Relaxed point defects in Cu2ZnGeTe4 (I-42m)

Each is one defect in a periodic cell, named by the atoms that it adds and removes. Nearby atoms may have rearranged, and its site needn't be the most stable one. Unless it was free, the lattice is the bulk crystal's, which may come from another functional.

One Te vacancy (Cu12Ge6Te23Zn6, charge -2), loosely relaxed in r2SCAN+rVV10:
47
Lattice="2.9976 -8.9927 -5.9572 2.9976 8.9927 -5.9572 8.9927 -2.9976 5.9572" pbc="T T T"
Cu 6.001 -3.052 -8.952
Cu 9.217 -0.236 -8.668
Cu 5.707 3.211 -8.639
Te 7.456 -1.516 -7.553
Te 4.592 -4.546 -7.461
Te 4.445 1.438 -7.508
Zn 3.075 -3.008 -6.003
Zn 9.022 -2.995 -5.975
Ge 6.025 0.007 -5.917
Zn 3.013 3.028 -5.938
Zn 9 2.971 -5.923
Ge 5.722 -6.285 -5.644
Te 7.481 -4.506 -4.544
Te 4.489 -1.489 -4.354
Te 10.486 -1.47 -4.398
Te 4.532 4.505 -4.403
Te 13.443 -4.551 -4.331
Te 7.5 1.533 -4.32
Cu 8.969 -5.935 -3.09
Cu 6.053 -3.024 -3.073
Cu 11.933 -3.011 -3
Cu 8.996 0.002 -2.952
Cu 3.06 0.1 -2.994
Cu 5.992 3.04 -2.923
Te 7.426 -7.363 -1.659
Te 4.665 -4.65 -1.692
Te 10.585 -10.466 -1.61
Te 10.471 -4.527 -1.579
Te 7.487 -1.525 -1.588
Te 1.513 -1.381 -1.597
Te 10.533 1.513 -1.59
Te 7.548 4.549 -1.614
Te 4.469 1.594 -1.498
Zn 11.618 5.651 -0.283
Ge 8.974 -8.949 -0.082
Ge 3.058 -3.051 -0.132
Ge 9.02 -2.983 -0.008
Zn 5.978 0.041 -0.047
Ge 8.956 2.963 -0.023
Te 10.529 -7.457 1.54
Te 4.501 -1.476 1.522
Te 7.507 -4.484 1.551
Te 10.512 -1.458 1.57
Te 7.472 1.48 1.579
Cu 6.045 -2.934 2.938
Cu 9.048 -5.945 2.975
Cu 9.067 0.076 2.966

One Cu vacancy (Cu11Ge6Te24Zn6, charge -1), relaxed in r2SCAN+rVV10:
47
Lattice="2.9976 -8.9927 -5.9572 2.9976 8.9927 -5.9572 8.9927 -2.9976 5.9572" pbc="T T T"
Cu 5.981 -2.999 -8.936
Te 4.638 1.53 -7.597
Te 4.519 -4.523 -7.512
Te 7.485 -1.498 -7.531
Zn 9.004 -2.997 -5.963
Ge 5.955 -0.019 -5.968
Zn 3.064 2.954 -6.019
Zn 3.053 -8.929 -5.887
Ge 6.012 -6.041 -5.941
Te 7.494 -4.501 -4.386
Te 13.48 -4.481 -4.363
Te 4.508 -1.529 -4.363
Te 10.51 -1.49 -4.381
Te 7.482 1.478 -4.403
Te 4.504 4.523 -4.395
Te 4.45 -7.335 -4.307
Cu 5.928 -8.951 -3.035
Cu 8.995 -5.994 -2.983
Cu 2.992 -0.018 -2.993
Cu 8.977 -0.01 -2.983
Cu 6.003 3.001 -3.006
Cu 5.968 -3.067 -2.921
Cu 12.02 -2.953 -2.913
Te 4.335 -4.535 -1.652
Te 10.475 -10.479 -1.556
Te 7.474 -7.498 -1.597
Te 10.511 -4.508 -1.563
Te 1.476 -1.484 -1.555
Te 7.5 -1.545 -1.576
Te 4.505 1.49 -1.594
Te 10.497 1.495 -1.596
Te 7.513 4.474 -1.585
Zn 5.93 -5.945 -0.072
Ge 8.992 -8.944 0.011
Ge 3.02 -2.99 -0.026
Ge 9.012 -3.015 0.005
Zn 6.004 -0.009 -0.002
Ge 9.028 2.995 -0.004
Zn 11.946 -6.062 0.059
Te 7.481 -4.491 1.558
Te 4.469 -1.483 1.59
Te 10.507 -1.496 1.562
Te 7.516 1.51 1.573
Te 10.518 -7.614 1.653
Cu 9.026 -6.007 2.92
Cu 5.992 -2.981 2.967
Cu 9.004 -0.007 2.984

One Ge vacancy (Cu12Ge5Te24Zn6, charge -2), relaxed in r2SCAN+rVV10:
47
Lattice="2.9976 -8.9927 -5.9572 2.9976 8.9927 -5.9572 8.9927 -2.9976 5.9572" pbc="T T T"
Zn 6.006 -0.027 -11.855
Cu 6.066 -2.974 -8.906
Cu 8.944 -0.071 -8.9
Cu 5.904 2.986 -8.885
Te 4.51 -4.503 -7.546
Te 7.397 -1.42 -7.452
Te 4.595 1.4 -7.454
Ge 5.999 -6.024 -5.983
Zn 8.913 -2.901 -6.009
Zn 3.113 2.93 -6.023
Zn 3.077 -2.924 -5.874
Ge 11.975 0.011 -5.928
Ge 6.014 5.983 -5.943
Zn 8.91 2.934 -5.847
Te 4.623 -1.366 -4.594
Te 7.386 1.378 -4.546
Te 7.443 -4.474 -4.385
Te 10.462 -1.474 -4.356
Te 4.535 4.493 -4.364
Te 4.497 -7.46 -4.34
Te 13.462 -4.505 -4.317
Cu 3.044 -0.121 -3.056
Cu 8.947 -5.977 -2.983
Cu 5.862 -2.94 -3.042
Cu 8.942 0.096 -3.021
Cu 6.111 2.953 -3.038
Cu 11.99 2.985 -2.958
Cu 8.986 5.983 -2.967
Cu 12.003 -2.915 -2.92
Te 4.496 1.491 -1.657
Te 7.481 -7.504 -1.567
Te 4.492 -4.494 -1.572
Te 10.473 -4.484 -1.579
Te 1.513 -1.504 -1.552
Te 7.495 -1.517 -1.644
Te 10.498 1.474 -1.554
Te 10.493 -10.502 -1.543
Te 7.477 4.494 -1.546
Zn 5.995 -0.006 -0.062
Ge 8.986 -2.983 -0.002
Ge 9.015 3.007 0.007
Te 10.5 -7.47 1.566
Te 7.499 -4.497 1.581
Te 4.508 -1.482 1.581
Te 10.523 -1.509 1.575
Te 7.485 1.513 1.57
Cu 9.003 -0.019 2.972

One Ge vacancy (Cu12Ge5Te24Zn6, charge -1, atomic moments summing to 0.7 μB), relaxed in r2SCAN+rVV10:
47
Lattice="2.9976 -8.9927 -5.9572 2.9976 8.9927 -5.9572 8.9927 -2.9976 5.9572" pbc="T T T"
Zn 6.007 -0.02 -11.87
Cu 6.07 -2.973 -8.881
Cu 8.943 -0.069 -8.873
Cu 5.921 2.973 -8.865
Te 4.511 -4.514 -7.538
Te 7.392 -1.425 -7.414
Te 4.585 1.398 -7.43
Ge 6 -6.031 -5.974
Zn 8.933 -2.924 -6.017
Zn 3.083 2.958 -6.032
Zn 3.064 -2.944 -5.875
Ge 11.983 0.003 -5.927
Zn 8.917 2.943 -5.843
Te 4.617 -1.384 -4.593
Te 7.371 1.385 -4.562
Te 7.465 -4.495 -4.387
Te 10.473 -1.479 -4.357
Te 4.53 4.503 -4.37
Te 4.497 -7.478 -4.332
Te 13.478 -4.502 -4.318
Cu 5.893 -2.961 -3.067
Cu 3.043 -0.094 -3.075
Cu 8.954 -5.993 -2.972
Cu 8.939 0.091 -3.045
Cu 6.098 2.959 -3.045
Cu 11.987 2.994 -2.974
Cu 8.986 5.991 -2.973
Cu 12.003 -2.927 -2.906
Te 4.5 1.49 -1.659
Te 4.494 -4.479 -1.581
Te 10.473 -4.496 -1.571
Te 1.52 -1.497 -1.58
Te 7.486 -1.505 -1.647
Te 10.482 1.495 -1.58
Te 7.486 4.488 -1.564
Te 10.49 -10.498 -1.548
Te 7.48 -7.506 -1.549
Zn 5.99 -0.002 -0.051
Ge 3.013 -2.991 0.007
Ge 8.988 -2.974 -0.014
Ge 9.011 3.013 0.016
Te 10.503 -7.492 1.592
Te 7.5 -4.479 1.572
Te 4.494 -1.478 1.596
Te 10.513 -1.499 1.566
Te 7.486 1.51 1.572
Cu 8.999 -0.015 2.976

One interstitial Te atom (Cu12Ge6Te25Zn6, charge -2), relaxed in r2SCAN+rVV10:
49
Lattice="2.9976 -8.9927 -5.9572 2.9976 8.9927 -5.9572 8.9927 -2.9976 5.9572" pbc="T T T"
Cu 6.021 -2.945 -8.983
Te 4.525 -4.461 -7.587
Te 7.518 -1.426 -7.598
Te 4.558 1.462 -7.644
Zn 3.11 3.095 -6.18
Ge 5.977 -5.991 -6.017
Zn 9.081 -2.865 -6.012
Ge 5.974 -0.029 -5.981
Zn 14.874 -2.955 -5.779
Zn 8.849 2.99 -5.812
Ge 12.833 -0.914 -5.257
Te 7.485 -4.383 -4.564
Te 4.495 4.581 -4.508
Te 4.486 -7.44 -4.419
Te 4.46 -1.545 -4.415
Te 13.362 -4.527 -4.337
Te 7.366 1.49 -4.319
Te 10.344 -1.431 -4.233
Cu 2.984 -5.914 -3.059
Cu 8.913 -5.84 -3.104
Cu 6.009 -8.913 -3.033
Cu 5.984 -3.025 -3.025
Cu 3.015 0.022 -3.04
Cu 5.929 3.116 -2.996
Cu 11.87 -2.994 -2.93
Cu 8.846 0.066 -2.854
Te 8.854 -9.4 -1.706
Te 7.178 -7.073 -1.705
Te 4.536 -4.558 -1.585
Te 10.456 -4.564 -1.564
Te 1.424 -1.383 -1.596
Te 4.502 1.524 -1.61
Te 10.43 1.582 -1.618
Te 7.521 4.536 -1.599
Te 7.408 -1.517 -1.542
Ge 2.979 -2.976 -0.24
Zn 11.938 -6.097 0.011
Ge 8.974 -3.023 -0.044
Zn 5.913 -0.023 0.045
Ge 8.899 2.954 0.02
Te 10.702 -1.491 1.287
Te 7.402 -4.48 1.512
Te 4.368 -1.579 1.498
Te 10.383 -7.415 1.614
Te 7.421 1.457 1.666
Cu 9.302 0.069 2.675
Cu 8.911 -5.869 2.977
Cu 6.03 -2.916 3.035
Te 8.306 -1.971 3.87

One interstitial Te atom (Cu12Ge6Te25Zn6, charge -1, atomic moments summing to 0.7 μB), loosely relaxed in r2SCAN+rVV10:
49
Lattice="2.9976 -8.9927 -5.9572 2.9976 8.9927 -5.9572 8.9927 -2.9976 5.9572" pbc="T T T"
Cu 6.005 -2.96 -8.969
Te 4.496 -4.478 -7.583
Te 7.506 -1.447 -7.586
Te 4.556 1.446 -7.644
Zn 3.125 3.09 -6.182
Ge 5.973 -5.989 -6.019
Zn 9.063 -2.887 -5.999
Ge 5.982 -0.025 -5.977
Zn 14.874 -2.975 -5.803
Zn 8.819 3.023 -5.812
Ge 12.815 -0.951 -5.209
Te 7.485 -4.412 -4.547
Te 4.488 4.575 -4.484
Te 4.467 -7.436 -4.436
Te 4.469 -1.542 -4.419
Te 13.37 -4.519 -4.321
Te 7.369 1.492 -4.313
Te 10.337 -1.44 -4.23
Cu 8.904 -5.89 -3.09
Cu 5.968 -8.924 -3.032
Cu 2.978 -5.92 -3.048
Cu 5.986 -3.03 -3.042
Cu 3.022 0.007 -3.035
Cu 5.934 3.115 -2.989
Cu 11.85 -3.014 -2.914
Cu 8.845 0.068 -2.854
Te 8.947 -9.332 -1.709
Te 7.152 -7.108 -1.692
Te 10.418 -4.576 -1.552
Te 4.521 -4.533 -1.591
Te 7.405 -1.524 -1.556
Te 1.464 -1.419 -1.577
Te 4.49 1.535 -1.617
Te 10.435 1.568 -1.619
Te 7.525 4.555 -1.611
Ge 2.982 -2.997 -0.183
Zn 11.928 -6.096 0.021
Ge 8.979 -2.994 -0.043
Zn 5.938 0.004 0.008
Ge 8.937 2.995 -0.006
Te 10.722 -1.498 1.294
Te 7.428 -4.473 1.536
Te 4.382 -1.521 1.489
Te 10.372 -7.438 1.609
Te 7.453 1.501 1.601
Cu 9.301 0.088 2.629
Cu 8.927 -5.887 2.994
Cu 6.023 -2.852 2.996
Te 8.288 -1.964 3.831

One interstitial Ge atom (Cu12Ge7Te24Zn6, charge +1, atomic moments summing to 0.7 μB), relaxed in r2SCAN+rVV10:
49
Lattice="2.9976 -8.9927 -5.9572 2.9976 8.9927 -5.9572 8.9927 -2.9976 5.9572" pbc="T T T"
Cu 5.955 -3.013 -8.907
Cu 8.975 -0.022 -8.928
Te 4.521 1.486 -7.551
Te 7.473 -1.513 -7.524
Te 4.42 -4.456 -7.34
Zn 8.991 -2.989 -5.953
Zn 3.053 2.955 -6.014
Zn 8.955 3.002 -5.952
Ge 6.059 -6.015 -5.885
Ge 5.989 -0.006 -5.95
Te 4.506 -7.487 -4.356
Te 13.515 -4.365 -4.393
Te 10.507 -1.501 -4.391
Te 7.487 1.489 -4.372
Te 4.578 4.479 -4.387
Te 7.506 -4.449 -4.341
Te 4.49 -1.47 -4.348
Cu 3.003 -5.989 -2.993
Cu 5.984 -2.981 -2.961
Cu 8.997 -0.017 -3.011
Cu 8.91 -5.977 -2.91
Cu 11.973 -2.985 -2.949
Cu 3.01 -0.002 -2.918
Cu 6.044 2.974 -2.933
Te 10.481 -10.474 -1.581
Te 4.491 -4.498 -1.593
Te 10.442 -4.465 -1.575
Te 1.489 -1.514 -1.587
Te 7.475 -1.47 -1.587
Te 4.498 1.52 -1.577
Te 10.485 1.495 -1.626
Te 7.479 4.559 -1.612
Te 7.444 -7.515 -1.548
Ge 8.981 -8.975 -0.001
Ge 3.046 -2.956 -0.02
Ge 8.899 -3.012 -0.014
Zn 5.956 -0.009 -0.023
Zn 0.071 0.063 -0.04
Ge 8.956 3.051 -0.018
Zn 11.847 -5.862 0.11
Te 10.464 -7.507 1.606
Te 7.444 -4.501 1.588
Te 10.489 -1.569 1.57
Te 4.499 -1.458 1.58
Te 7.345 1.539 1.577
Ge 10.533 1.458 1.676
Cu 8.977 -5.985 2.949
Cu 5.995 -2.951 2.949
Cu 8.973 0.044 2.986

Te in place of one Cu atom (Cu11Ge6Te25Zn6, charge +3), loosely relaxed in r2SCAN+rVV10:
48
Lattice="2.9976 -8.9927 -5.9572 2.9976 8.9927 -5.9572 8.9927 -2.9976 5.9572" pbc="T T T"
Cu 5.979 -3.01 -8.947
Te 5.975 2.982 -8.919
Cu 9.07 -0.089 -8.848
Te 4.494 -4.529 -7.564
Te 7.489 -1.545 -7.547
Te 4.231 1.209 -7.323
Zn 3.104 -2.907 -6.062
Ge 6.078 -5.935 -6.025
Zn 9.028 -3.003 -5.958
Ge 11.949 -0.058 -6.015
Ge 6.081 -0.071 -5.906
Zn 9.085 2.893 -5.862
Ge 5.941 6.046 -5.89
Te 4.749 -7.749 -4.565
Te 7.51 -4.496 -4.375
Te 13.475 -4.542 -4.39
Te 4.497 -1.476 -4.356
Te 10.476 -1.457 -4.374
Te 7.477 1.509 -4.35
Te 4.502 4.494 -4.357
Cu 11.908 -3.071 -3.093
Cu 8.973 -6.012 -3.007
Cu 6.079 -2.923 -3.046
Cu 2.997 0.028 -2.987
Cu 8.98 0.02 -2.983
Cu 5.994 3.007 -2.969
Cu 11.898 3.063 -2.893
Cu 8.968 6.002 -2.944
Te 10.498 -10.487 -1.592
Te 7.506 -7.502 -1.592
Te 10.44 -4.505 -1.607
Te 1.538 -1.517 -1.619
Te 7.529 -1.483 -1.555
Te 4.509 1.496 -1.598
Te 10.455 1.499 -1.56
Te 7.494 4.483 -1.573
Te 4.746 -4.286 -1.395
Zn 11.906 5.893 -0.081
Ge 9.008 -2.993 0.01
Zn 6.018 0.029 -0.002
Ge 8.966 2.991 -0.001
Zn 11.907 0.071 0.08
Te 10.249 -7.196 1.363
Te 7.476 -4.445 1.595
Te 4.529 -1.503 1.577
Te 10.456 -1.502 1.617
Te 7.496 1.514 1.583
Cu 8.967 0.008 2.964

Te in place of one Cu atom (Cu11Ge6Te25Zn6, charge +1), loosely relaxed in r2SCAN+rVV10:
48
Lattice="2.9976 -8.9927 -5.9572 2.9976 8.9927 -5.9572 8.9927 -2.9976 5.9572" pbc="T T T"
Cu 6.056 -2.962 -8.986
Te 5.254 3.248 -8.283
Te 4.635 -4.544 -7.625
Te 7.556 -1.483 -7.599
Te 4.071 0.963 -7.055
Ge 6.128 -6.071 -6.079
Zn 3.196 -3.034 -6.067
Zn 9.062 -2.995 -6.028
Ge 11.95 -0.063 -6.038
Ge 6.12 -0.167 -5.868
Zn 9.126 2.877 -5.89
Te 4.486 -7.254 -4.485
Te 7.549 -4.516 -4.49
Te 13.556 -4.49 -4.438
Te 10.499 -1.5 -4.379
Te 7.554 1.452 -4.367
Te 4.583 4.516 -4.37
Te 4.53 -1.591 -4.305
Cu 5.861 -8.836 -3.094
Cu 8.951 -6.039 -3.061
Cu 11.917 -3.136 -3.097
Cu 6.099 -3.065 -3.026
Cu 3 -0.02 -3.006
Cu 6.073 2.991 -3.023
Cu 11.88 3.117 -2.961
Cu 9.018 -0.036 -2.927
Te 4.607 1.439 -1.682
Te 10.505 -10.488 -1.591
Te 7.484 -7.534 -1.65
Te 10.463 -4.627 -1.611
Te 7.554 -1.592 -1.565
Te 1.531 -1.521 -1.595
Te 10.502 1.505 -1.566
Te 7.554 4.493 -1.623
Te 4.665 -4.434 -1.438
Ge 9.058 -3.059 0.009
Ge 3.04 -2.925 0.041
Zn 6.057 -0.025 -0.037
Zn 0.106 0.056 -0.001
Ge 9.023 3.022 -0.023
Zn 11.909 0.086 0.154
Te 10.253 -7.225 1.302
Te 7.524 1.517 1.532
Te 7.422 -4.394 1.581
Te 4.446 -1.363 1.593
Te 10.406 -1.516 1.68
Cu 5.925 -2.873 2.955
Cu 8.952 0.059 3.011

Cu in place of one Te atom (Cu13Ge6Te23Zn6, charge +1), relaxed in r2SCAN+rVV10:
48
Lattice="2.9976 -8.9927 -5.9572 2.9976 8.9927 -5.9572 8.9927 -2.9976 5.9572" pbc="T T T"
Cu 6.035 -2.95 -9.037
Cu 5.937 3.051 -8.892
Cu 9.3 -0.314 -8.599
Te 4.584 -4.464 -7.579
Te 4.535 1.458 -7.562
Te 7.458 -1.513 -7.509
Zn 3.092 -2.899 -6.106
Ge 11.905 0 -5.953
Zn 3.024 2.974 -5.958
Zn 8.939 -3.083 -5.938
Ge 6.021 0.021 -5.922
Zn 8.958 2.999 -5.916
Ge 6.037 5.947 -5.926
Ge 5.653 -6.19 -5.792
Cu 3.299 -6.529 -5.451
Te 7.356 -4.591 -4.432
Te 13.487 -4.458 -4.378
Te 4.501 -1.464 -4.385
Te 10.458 -1.511 -4.358
Te 4.524 4.482 -4.368
Te 7.466 1.521 -4.315
Cu 8.968 -5.964 -3.07
Cu 6.019 -2.987 -3.03
Cu 11.969 -2.995 -2.977
Cu 3.005 0.021 -2.993
Cu 8.981 0.002 -2.973
Cu 5.948 2.992 -2.883
Te 10.528 -10.391 -1.561
Te 7.51 -7.424 -1.585
Te 4.537 -4.497 -1.616
Te 10.433 -4.473 -1.623
Te 7.47 -1.496 -1.59
Te 10.528 1.48 -1.596
Te 7.533 4.496 -1.581
Te 1.578 -1.494 -1.528
Te 4.362 1.55 -1.501
Zn 5.987 0.079 -0.068
Ge 8.99 -2.967 -0.018
Ge 9.038 3.002 -0.034
Zn 11.979 5.959 -0.026
Te 10.6 -7.528 1.453
Te 7.511 1.543 1.526
Te 7.595 -4.538 1.584
Te 4.569 -1.507 1.559
Te 10.478 -1.495 1.587
Cu 9.023 0.084 2.947
Cu 9.102 -6.022 3.031
Cu 6.074 -3.04 2.972

Cu in place of one Te atom (Cu13Ge6Te23Zn6, charge -1), relaxed in r2SCAN+rVV10:
48
Lattice="2.9976 -8.9927 -5.9572 2.9976 8.9927 -5.9572 8.9927 -2.9976 5.9572" pbc="T T T"
Zn 6.17 0.158 -11.528
Cu 5.935 -3.032 -8.966
Cu 8.931 -0.058 -9.004
Cu 5.873 2.945 -8.959
Te 7.437 -1.49 -7.586
Te 4.565 -4.576 -7.482
Te 4.464 1.429 -7.544
Zn 3.079 -2.995 -6.02
Zn 9.055 -2.937 -6.035
Ge 5.996 -0.01 -5.946
Ge 5.913 -6.092 -5.661
Te 7.595 -4.38 -4.455
Te 13.445 -4.534 -4.408
Te 4.493 -1.483 -4.352
Te 10.499 -1.454 -4.417
Te 7.481 1.508 -4.379
Te 4.486 4.486 -4.393
Cu 4.535 -7.411 -4.266
Cu 8.979 -5.961 -3.042
Cu 6.042 -2.997 -3.008
Cu 11.944 -3.033 -3.037
Cu 8.988 0.006 -2.984
Cu 5.973 3.003 -2.972
Cu 3 0.015 -2.945
Te 7.447 -7.492 -1.705
Te 4.503 -4.571 -1.714
Te 10.482 -4.52 -1.586
Te 7.496 -1.501 -1.565
Te 10.503 1.509 -1.596
Te 7.539 4.491 -1.615
Te 10.557 -10.529 -1.507
Te 1.472 -1.436 -1.504
Te 4.445 1.564 -1.511
Ge 8.992 -8.987 -0.083
Zn 5.985 -6.017 -0.052
Ge 2.97 -3.051 -0.082
Ge 9.014 -3.001 -0.014
Zn 5.965 0.03 -0.038
Zn 11.967 -0.026 -0.006
Ge 8.974 2.964 0.009
Te 10.523 -7.502 1.509
Te 7.503 -4.498 1.544
Te 4.442 -1.513 1.527
Te 10.475 -1.505 1.597
Te 7.471 1.463 1.585
Cu 9.057 -5.966 2.979
Cu 6.034 -2.947 2.955
Cu 8.981 0.005 3.013

Cu in place of one Te atom (Cu13Ge6Te23Zn6, charge -3), relaxed in r2SCAN+rVV10:
48
Lattice="2.9976 -8.9927 -5.9572 2.9976 8.9927 -5.9572 8.9927 -2.9976 5.9572" pbc="T T T"
Cu 8.616 -0.159 -9.225
Cu 5.783 2.68 -9.131
Cu 5.883 -3.038 -8.985
Te 4.518 -4.559 -7.497
Te 7.394 -1.565 -7.549
Te 4.38 1.397 -7.494
Zn 9.163 -2.903 -6.068
Zn 8.973 2.93 -6.033
Zn 3.023 -3.069 -5.936
Ge 5.948 -0.051 -5.932
Ge 5.949 -6.066 -5.755
Zn 3.566 -8.411 -4.901
Te 7.679 -4.368 -4.581
Te 10.57 -1.409 -4.467
Te 4.503 4.564 -4.472
Te 13.469 -4.472 -4.425
Te 7.455 1.487 -4.38
Te 4.455 -1.531 -4.301
Cu 5.071 -6.871 -3.709
Cu 8.913 -6.003 -3.071
Cu 6.078 -3.081 -3.086
Cu 11.897 -3.079 -3.016
Cu 8.988 -0.022 -3.004
Cu 5.952 3.045 -3.023
Cu 2.95 -0.01 -2.914
Te 7.157 -7.477 -1.922
Te 4.602 -4.87 -1.949
Te 7.576 4.475 -1.657
Te 10.444 -4.596 -1.582
Te 7.472 -1.544 -1.588
Te 10.483 1.519 -1.599
Te 4.487 1.553 -1.561
Te 1.292 -1.19 -1.361
Te 10.773 -10.696 -1.344
Ge 2.972 -3.016 -0.352
Ge 9.026 -8.966 -0.298
Ge 9.006 -3.028 -0.034
Zn 5.918 -0.021 -0.002
Zn 11.957 0.026 0.026
Ge 8.981 2.975 0.039
Te 7.461 -4.502 1.506
Te 4.393 -1.558 1.532
Te 10.452 -7.521 1.572
Te 10.476 -1.512 1.565
Te 7.468 1.421 1.611
Cu 6.113 -2.901 3.007
Cu 9.038 -5.861 3.05
Cu 8.954 -0.079 3.053

Cu in place of one Ge atom (Cu13Ge5Te24Zn6, charge -1), relaxed in r2SCAN+rVV10:
48
Lattice="2.9976 -8.9927 -5.9572 2.9976 8.9927 -5.9572 8.9927 -2.9976 5.9572" pbc="T T T"
Zn 5.988 -0.007 -11.873
Cu 6.039 -2.987 -8.931
Cu 8.967 -0.041 -8.936
Cu 5.926 3.003 -8.929
Te 4.509 -4.496 -7.546
Te 7.424 -1.434 -7.517
Te 4.572 1.427 -7.518
Ge 5.996 -6.006 -5.97
Zn 8.921 -2.921 -6.013
Zn 3.094 2.942 -6.012
Zn 3.042 -2.946 -5.918
Cu 5.989 -0.015 -5.943
Ge 11.981 0.007 -5.947
Zn 8.939 2.934 -5.887
Ge 6.012 5.98 -5.945
Te 4.498 -7.461 -4.354
Te 7.464 -4.473 -4.384
Te 4.535 -1.455 -4.45
Te 10.459 -1.476 -4.387
Te 7.448 1.43 -4.443
Te 4.53 4.484 -4.369
Te 13.466 -4.494 -4.328
Cu 8.962 -5.985 -2.981
Cu 5.923 -2.996 -2.981
Cu 11.981 -2.933 -2.954
Cu 3 -0.06 -2.984
Cu 8.981 0.042 -2.978
Cu 6.068 2.98 -2.991
Cu 11.99 2.987 -2.963
Cu 8.991 5.986 -2.976
Te 10.492 -10.492 -1.565
Te 7.484 -7.506 -1.579
Te 4.482 -4.52 -1.564
Te 10.478 -4.481 -1.585
Te 7.506 -1.528 -1.616
Te 4.495 1.5 -1.623
Te 10.502 1.486 -1.553
Te 7.493 4.5 -1.551
Te 1.497 -1.511 -1.539
Ge 8.998 -2.996 0.013
Zn 5.998 -0.01 -0.047
Ge 9.011 3.008 0.016
Te 10.485 -7.471 1.555
Te 7.498 -4.502 1.58
Te 4.511 -1.492 1.574
Te 10.528 -1.505 1.575
Te 7.487 1.507 1.57
Cu 9.008 -0.012 2.968

Cu in place of one Ge atom (Cu13Ge5Te24Zn6, charge -2, atomic moments summing to 0.8 μB), relaxed in r2SCAN+rVV10:
48
Lattice="2.9976 -8.9927 -5.9572 2.9976 8.9927 -5.9572 8.9927 -2.9976 5.9572" pbc="T T T"
Zn 5.994 -0.014 -11.862
Cu 6.042 -2.988 -8.926
Cu 8.979 -0.041 -8.928
Cu 5.923 3.006 -8.928
Te 4.504 -4.493 -7.543
Te 7.433 -1.442 -7.509
Te 4.563 1.432 -7.505
Ge 5.993 -6.01 -5.968
Zn 8.926 -2.925 -6.021
Zn 3.094 2.945 -6.023
Zn 3.04 -2.932 -5.919
Cu 5.991 -0.018 -5.947
Ge 11.974 0.005 -5.942
Zn 8.93 2.929 -5.879
Ge 6.012 5.974 -5.947
Te 7.472 -4.485 -4.387
Te 4.534 -1.457 -4.437
Te 10.46 -1.482 -4.387
Te 7.439 1.424 -4.431
Te 4.523 4.488 -4.371
Te 4.496 -7.466 -4.341
Te 13.468 -4.494 -4.315
Cu 8.968 -5.99 -2.985
Cu 5.928 -3.001 -2.991
Cu 11.983 -2.927 -2.958
Cu 2.998 -0.055 -2.992
Cu 8.98 0.041 -2.983
Cu 6.064 2.984 -2.996
Cu 11.989 2.99 -2.963
Cu 8.994 5.992 -2.975
Te 10.495 -10.492 -1.556
Te 7.486 -7.504 -1.575
Te 4.485 -4.522 -1.564
Te 10.478 -4.477 -1.59
Te 7.506 -1.531 -1.622
Te 4.491 1.503 -1.624
Te 10.498 1.486 -1.552
Te 7.495 4.498 -1.552
Te 1.499 -1.51 -1.54
Zn 6.001 -0.01 -0.056
Ge 8.997 -2.994 0.009
Ge 9.02 3.015 0.007
Te 10.484 -7.469 1.551
Te 7.496 -4.501 1.578
Te 4.512 -1.491 1.569
Te 10.517 -1.501 1.573
Te 7.491 1.51 1.56
Cu 9.004 -0.008 2.966

Zn in place of one Te atom (Cu12Ge6Te23Zn7, charge -2), relaxed in r2SCAN+rVV10:
48
Lattice="2.9976 -8.9927 -5.9572 2.9976 8.9927 -5.9572 8.9927 -2.9976 5.9572" pbc="T T T"
Zn 6.095 0.137 -11.568
Cu 5.941 -3.053 -8.978
Cu 8.924 -0.125 -8.877
Cu 5.807 2.903 -8.876
Te 4.546 -4.546 -7.485
Te 7.408 -1.555 -7.544
Te 4.404 1.397 -7.486
Zn 3.055 -3.025 -5.955
Zn 9.099 -2.939 -6.012
Ge 5.994 -0.02 -5.918
Zn 3.009 3.043 -5.928
Ge 5.945 -6.1 -5.764
Te 7.601 -4.411 -4.519
Te 13.436 -4.527 -4.372
Te 10.53 -1.436 -4.424
Te 7.493 1.508 -4.365
Te 4.542 4.558 -4.446
Te 4.478 -1.495 -4.324
Zn 4.514 -7.45 -4.145
Cu 8.951 -5.971 -3.058
Cu 6.047 -3.05 -3.055
Cu 11.902 -3.052 -3.001
Cu 2.986 0.045 -2.96
Cu 8.986 -0.012 -2.97
Cu 5.996 3.047 -3.001
Te 4.587 -4.736 -1.812
Te 7.343 -7.441 -1.748
Te 10.454 -4.558 -1.56
Te 7.479 -1.538 -1.58
Te 10.506 1.514 -1.593
Te 4.502 1.566 -1.569
Te 7.556 4.513 -1.631
Te 10.638 -10.577 -1.5
Te 1.4 -1.315 -1.492
Ge 9.02 -8.942 -0.15
Ge 3.055 -2.995 -0.216
Zn 5.981 -6.022 -0.05
Ge 9.009 -3.002 -0.009
Zn 5.97 0.026 -0.027
Ge 8.982 2.981 -0.004
Te 7.476 -4.499 1.523
Te 10.517 -7.49 1.584
Te 4.46 -1.46 1.552
Te 10.488 -1.472 1.565
Te 7.484 1.479 1.586
Cu 6.057 -2.925 2.948
Cu 9.037 -5.916 3.002
Cu 8.994 0.007 3.006
